Relaxed structures: Fm-3m ThP(100) on Pnma NiSi(001)

5 cells of ThP(100) on 5 of NiSi(001), with [001] along [1-10]; the film is strained by +4.2% and −4.7% in the plane and +0.4% along its normal. The learned potential PET-MAD placed the film on the substrate, for up to three pairs of terminations. DFT then relaxed up to 6 Å on each side of the interface, with the rest of the substrate held and the rest of the film rigid, and the same atoms of each slab alone.

The interface (50 Ni, 20 P, 50 Si and 20 Th atoms), relaxed in r2SCAN+rVV10:
140
Lattice="3.3285 5.109 0 -13.314 5.109 0 0 0 38.4" pbc="T T F"
Si -0.831 0.936 7.457
Si -10.816 6.045 7.457
Si -7.488 6.045 7.457
Si -4.159 6.045 7.457
Si -0.831 6.045 7.457
Ni -5.825 2.421 7.874
Ni -2.497 2.422 7.874
Ni 0.832 2.422 7.874
Ni -9.154 7.531 7.874
Ni -5.825 7.53 7.874
Ni -12.481 5.022 8.536
Ni -9.153 5.022 8.536
Ni -5.824 5.022 8.536
Ni -2.496 5.022 8.536
Ni 0.833 5.022 8.536
Si -7.489 3.463 9.012
Si -4.161 3.463 9.012
Si -0.832 3.463 9.012
Si -10.818 8.572 9.012
Si -7.489 8.572 9.012
Si -2.496 1.612 10.029
Si 0.832 1.612 10.029
Si -9.153 6.721 10.029
Si -5.825 6.721 10.029
Si -2.496 6.721 10.029
Ni -10.818 5.133 10.584
Ni -7.489 5.133 10.584
Ni -4.161 5.133 10.584
Ni -0.833 5.133 10.584
Ni 2.496 5.133 10.584
Ni -4.161 2.599 11.245
Ni -0.832 2.599 11.245
Ni -10.818 7.708 11.245
Ni -7.489 7.708 11.245
Ni -4.161 7.708 11.245
Si -9.153 4.193 11.841
Si -5.824 4.193 11.841
Si -2.496 4.193 11.841
Si 0.833 4.193 11.841
Si -9.153 9.302 11.841
Si -0.832 0.914 12.756
Si -10.818 6.023 12.756
Si -7.489 6.023 12.756
Si -4.161 6.023 12.756
Si -0.832 6.023 12.756
Ni -5.825 2.513 13.344
Ni -2.496 2.513 13.344
Ni 0.832 2.513 13.344
Ni -9.153 7.622 13.344
Ni -5.825 7.622 13.344
Ni -12.482 5.068 14.027
Ni -9.153 5.068 14.027
Ni -5.825 5.068 14.027
Ni -2.496 5.068 14.027
Ni 0.832 5.068 14.027
Si -7.489 3.469 14.616
Si -4.161 3.469 14.616
Si -0.832 3.469 14.616
Si -10.818 8.578 14.616
Si -7.489 8.578 14.616
Si -2.491 1.628 15.537
Si 0.821 1.636 15.53
Si -5.831 6.747 15.523
Si -2.462 6.755 15.529
Si -9.175 6.759 15.571
Ni -4.131 5.159 16.037
Ni -7.503 5.149 16.132
Ni -0.838 5.145 16.157
Ni 2.499 5.134 16.179
Ni -10.829 5.157 16.161
Ni -4.154 7.739 16.738
Ni -4.132 2.541 16.821
Ni -0.832 2.57 16.796
Ni -7.453 7.661 16.813
Ni -10.895 7.723 16.88
Si -5.792 4.14 17.291
Si -9.146 4.142 17.37
Si -2.501 4.16 17.372
Si -9.103 9.259 17.424
Si 0.745 4.241 17.454
Si -4.182 6.037 18.129
Si -0.742 0.843 18.405
Si -7.382 5.977 18.435
Si -10.979 6.067 18.438
Si -0.873 6.131 18.556
Ni -9.115 7.419 18.737
Ni -5.96 2.511 18.898
Ni -2.321 2.49 18.916
Ni 0.514 2.569 19.012
Ni -5.618 7.599 18.957
Si -10.829 8.673 19.234
Ni -5.603 4.958 19.444
Ni -9.302 4.949 19.484
Ni -2.793 5.093 19.493
Ni 0.908 5.108 19.734
Ni -12.255 4.872 19.851
Si -0.982 3.979 20.035
Si -4.095 3.324 20.094
Si -7.517 8.081 20.057
Si -7.411 3.791 20.156
Th -1.191 1.907 21.98
Th -1.748 6.213 22.026
P 0.521 4.562 22.077
Th -5.55 5.489 22.113
P -12.138 5.596 22.142
Th -10.45 8.14 22.065
P -7.931 6.94 22.24
P -7.237 2.887 22.307
Th -9.619 4.381 22.282
P -3.472 3.599 22.35
P -1.123 2.098 24.967
P -5.678 5.333 25.034
P -1.758 6.235 24.997
P -10.428 8.278 25.004
P -9.674 4.317 25.112
Th 0.54 4.665 25.075
Th -12.095 5.712 25.111
Th -8.012 6.877 25.145
Th -3.419 3.687 25.159
Th -4.01 7.89 25.173
Th -1.069 2.184 27.995
P -3.401 3.714 28.008
Th -9.723 4.228 27.995
P 0.593 4.736 28.008
Th -5.729 5.249 27.995
P -12.055 5.758 28.008
Th -1.735 6.271 27.995
P -8.061 6.78 28.008
P -4.067 7.801 28.008
Th -10.389 8.315 27.995
Th -3.393 3.71 30.788
Th 0.601 4.732 30.788
Th -12.048 5.754 30.788
Th -8.053 6.776 30.788
Th -4.059 7.798 30.788
P -1.062 2.178 31.006
P -9.716 4.222 31.006
P -5.722 5.244 31.006
P -1.728 6.265 31.006
P -10.382 8.309 31.006

The strained slab of Fm-3m ThP(100) alone (20 P and 20 Th atoms), relaxed in r2SCAN+rVV10:
40
Lattice="3.3285 5.109 0 -13.314 5.109 0 0 0 22.4" pbc="T T F"
P -3.372 3.735 6.724
P 0.622 4.757 6.724
P -12.027 5.779 6.724
P -8.032 6.801 6.724
P -4.038 7.823 6.724
Th -1.043 2.203 6.959
Th -9.697 4.246 6.959
Th -5.703 5.268 6.959
Th -1.709 6.29 6.959
Th -10.363 8.333 6.959
P -1.046 2.204 9.743
P -9.7 4.247 9.743
P -5.706 5.269 9.743
P -1.712 6.291 9.743
P -10.366 8.334 9.743
Th -3.376 3.736 9.76
Th 0.618 4.758 9.76
Th -12.03 5.78 9.76
Th -8.036 6.801 9.76
Th -4.041 7.823 9.76
Th -1.047 2.204 12.647
Th -9.701 4.248 12.647
Th -5.707 5.269 12.647
Th -1.713 6.291 12.647
Th -10.367 8.335 12.647
P -3.379 3.734 12.66
P 0.615 4.756 12.66
P -12.033 5.778 12.66
P -8.039 6.8 12.66
P -4.045 7.821 12.66
Th -3.372 3.73 15.44
Th 0.623 4.752 15.44
Th -12.026 5.774 15.44
Th -8.031 6.796 15.44
Th -4.037 7.818 15.44
P -1.04 2.198 15.658
P -9.694 4.242 15.658
P -5.7 5.264 15.658
P -1.706 6.285 15.658
P -10.36 8.329 15.658
